Relaxed structures: I41md NbAs(001) on Pm-3m TaIr3(100)

5 cells of NbAs(001) on 4 of TaIr3(100), with [120] along [010]; the film is strained by +0.6% and +0.6% in the plane and −0.5% along its normal. The learned potential PET-MAD placed the film on the substrate, for up to three pairs of terminations. DFT then relaxed up to 6 Å on each side of the interface, with the rest of the substrate held and the rest of the film rigid, and the same atoms of each slab alone.

The interface (20 As, 36 Ir, 20 Nb and 12 Ta atoms), relaxed in r2SCAN+rVV10:
88
Lattice="7.772 0 0 0 7.772 0 0 0 34.56" pbc="T T F"
Ir 1.945 1.939 6.576
Ir 5.831 1.939 6.576
Ta 0.005 3.884 6.58
Ta 3.891 3.884 6.58
Ir 1.945 5.825 6.576
Ir 5.831 5.825 6.576
Ta 0.005 7.77 6.58
Ta 3.891 7.77 6.58
Ir 1.945 -0.001 8.459
Ir 5.831 -0.001 8.459
Ir 0.002 1.939 8.459
Ir 3.888 1.939 8.459
Ir 1.945 3.885 8.459
Ir 5.831 3.885 8.459
Ir 0.002 5.825 8.459
Ir 3.888 5.825 8.459
Ir 1.942 1.942 10.42
Ir 5.828 1.942 10.42
Ir 1.942 5.828 10.42
Ir 5.828 5.828 10.42
Ta 0.001 3.885 10.466
Ta 3.886 3.885 10.466
Ta 0.001 7.771 10.466
Ta 3.886 7.771 10.466
Ir 1.945 3.876 12.35
Ir 5.84 0.004 12.353
Ir 3.887 1.942 12.355
Ir 7.77 1.947 12.355
Ir 5.838 3.886 12.353
Ir 0.01 5.821 12.352
Ir 3.9 5.819 12.357
Ir 1.951 7.765 12.357
Ta 3.929 0.028 14.315
Ir 1.903 1.956 14.313
Ir 5.839 1.987 14.331
Ir 1.957 5.757 14.304
Ir 5.891 5.81 14.323
Ta 7.758 7.766 14.349
Ta 3.923 3.876 14.363
Ta 0.006 3.863 14.456
Ir 3.917 5.86 16.107
Ir 1.978 7.734 16.05
Ir 5.854 0.005 16.156
Ir 3.866 1.911 16.165
Ir 0.025 5.824 16.241
Ir 0.01 1.938 16.305
Ir 1.978 3.859 16.261
Ir 5.865 3.884 16.353
Nb 0.29 3.725 18.294
Nb 1.885 0.649 18.397
Nb 5.095 2.044 18.358
Nb 3.372 5.229 18.4
Nb 6.474 6.72 18.387
As 7.365 1.301 19.327
As 2.706 2.902 19.307
As 5.708 4.413 19.318
As 1.082 6.068 19.327
As 4.172 7.544 19.338
Nb 3.457 1.344 21.297
Nb 6.558 2.885 21.279
Nb 1.889 4.457 21.27
Nb 4.991 5.999 21.305
Nb 0.337 7.558 21.328
As 1.121 2.125 22.239
As 4.223 3.671 22.242
As 7.329 5.215 22.242
As 5.777 0.563 22.25
As 2.671 6.777 22.251
Nb 7.333 1.339 24.197
Nb 2.67 2.893 24.197
Nb 5.779 4.447 24.197
Nb 1.116 6.002 24.197
Nb 4.224 7.556 24.197
As 1.892 0.559 25.161
As 5.001 2.114 25.161
As 0.338 3.668 25.161
As 3.447 5.222 25.161
As 6.555 6.777 25.161
Nb 5.778 0.559 27.158
Nb 1.115 2.114 27.158
Nb 4.224 3.668 27.158
Nb 7.332 5.222 27.158
Nb 2.669 6.777 27.158
As 3.444 1.334 28.07
As 6.553 2.889 28.07
As 1.89 4.443 28.07
As 4.999 5.998 28.07
As 0.336 7.552 28.07

The strained slab of I41md NbAs(001) alone (20 As and 20 Nb atoms), relaxed in r2SCAN+rVV10:
40
Lattice="7.772 0 0 0 7.772 0 0 0 22.4" pbc="T T F"
Nb 2.118 0.482 6.478
Nb 5.225 2.033 6.476
Nb 0.563 3.589 6.479
Nb 3.673 5.144 6.476
Nb 6.78 6.696 6.478
As 7.557 1.257 6.973
As 2.896 2.813 6.978
As 6.003 4.365 6.977
As 1.342 5.921 6.973
As 4.449 7.475 6.98
Nb 3.678 1.26 9.035
Nb 6.787 2.814 9.034
Nb 2.123 4.369 9.034
Nb 5.232 5.923 9.035
Nb 0.569 7.478 9.032
As 6.01 0.483 10.014
As 1.346 2.037 10.014
As 4.455 3.591 10.015
As 7.564 5.146 10.014
As 2.9 6.7 10.014
Nb 7.564 1.261 11.978
Nb 2.901 2.815 11.978
Nb 6.009 4.37 11.978
Nb 1.346 5.924 11.978
Nb 4.455 7.478 11.978
As 2.123 0.481 12.941
As 5.232 2.036 12.941
As 0.568 3.59 12.941
As 3.677 5.144 12.941
As 6.786 6.699 12.941
Nb 6.009 0.481 14.938
Nb 1.345 2.036 14.938
Nb 4.454 3.59 14.938
Nb 7.563 5.145 14.938
Nb 2.9 6.699 14.938
As 3.675 1.257 15.851
As 6.784 2.811 15.851
As 2.12 4.365 15.851
As 5.229 5.92 15.851
As 0.566 7.474 15.851

The interface (20 As, 36 Ir, 20 Nb and 12 Ta atoms), relaxed in r2SCAN+rVV10:
88
Lattice="7.772 0 0 0 7.772 0 0 0 34.56" pbc="T T F"
Ir 0.003 1.944 6.554
Ir 3.889 1.944 6.554
Ir 1.947 3.883 6.554
Ir 5.833 3.883 6.554
Ir 0.003 5.83 6.554
Ir 3.889 5.83 6.554
Ir 1.947 7.769 6.554
Ir 5.833 7.769 6.554
Ta 0.002 0.001 8.341
Ta 3.888 0.001 8.341
Ta 0.002 3.886 8.341
Ta 3.888 3.886 8.341
Ir 1.942 1.941 8.383
Ir 5.828 1.941 8.383
Ir 1.942 5.827 8.383
Ir 5.828 5.827 8.383
Ir 1.943 0 10.355
Ir 5.829 0 10.355
Ir 0 1.941 10.354
Ir 3.886 1.941 10.354
Ir 1.943 3.886 10.355
Ir 5.829 3.886 10.355
Ir 0 5.827 10.354
Ir 3.886 5.827 10.354
Ta 3.888 0.004 12.264
Ta 7.769 0.003 12.263
Ir 1.943 1.942 12.277
Ir 5.829 1.942 12.296
Ta 3.889 3.88 12.262
Ta 7.771 3.88 12.264
Ir 1.944 5.828 12.277
Ir 5.83 5.828 12.275
Ir 1.931 0.033 14.217
Ir 1.953 3.85 14.218
Ir 3.918 5.836 14.212
Ir 7.74 5.819 14.213
Ir 5.809 0.024 14.267
Ir 7.748 1.922 14.283
Ir 3.909 1.962 14.28
Ir 5.849 3.861 14.267
Ir 1.943 5.828 15.953
Ta 3.834 0.002 16.148
Ta 3.916 3.949 16.142
Ir 5.829 5.827 16.146
Ta 7.746 7.708 16.147
Ir 1.944 1.943 16.156
Ta 0.053 3.881 16.152
Ir 5.829 1.941 16.322
Nb 1.93 5.839 18.349
Nb 0.393 1.31 18.467
Nb 3.462 2.59 18.465
Nb 6.46 4.299 18.479
Nb 5.165 7.372 18.486
As 2.734 0.315 19.336
As 1.121 3.588 19.331
As 4.172 5.024 19.334
As 7.457 6.649 19.33
As 5.814 1.951 19.384
Nb 6.619 0.39 21.332
Nb 1.928 1.95 21.301
Nb 5.01 3.51 21.334
Nb 0.368 5.072 21.329
Nb 3.487 6.601 21.332
As 4.259 1.172 22.277
As 7.369 2.729 22.276
As 2.69 4.275 22.279
As 5.814 5.836 22.274
As 1.165 7.397 22.279
Nb 2.705 0.396 24.23
Nb 5.814 1.95 24.23
Nb 1.151 3.505 24.23
Nb 4.26 5.059 24.23
Nb 7.368 6.613 24.23
As 0.373 1.171 25.193
As 3.482 2.725 25.193
As 6.591 4.279 25.193
As 1.927 5.834 25.193
As 5.036 7.388 25.193
Nb 4.259 1.171 27.19
Nb 7.368 2.725 27.19
Nb 2.705 4.28 27.19
Nb 5.813 5.834 27.19
Nb 1.15 7.388 27.19
As 6.588 0.392 28.102
As 1.925 1.946 28.102
As 5.034 3.5 28.102
As 0.371 5.055 28.102
As 3.48 6.609 28.102
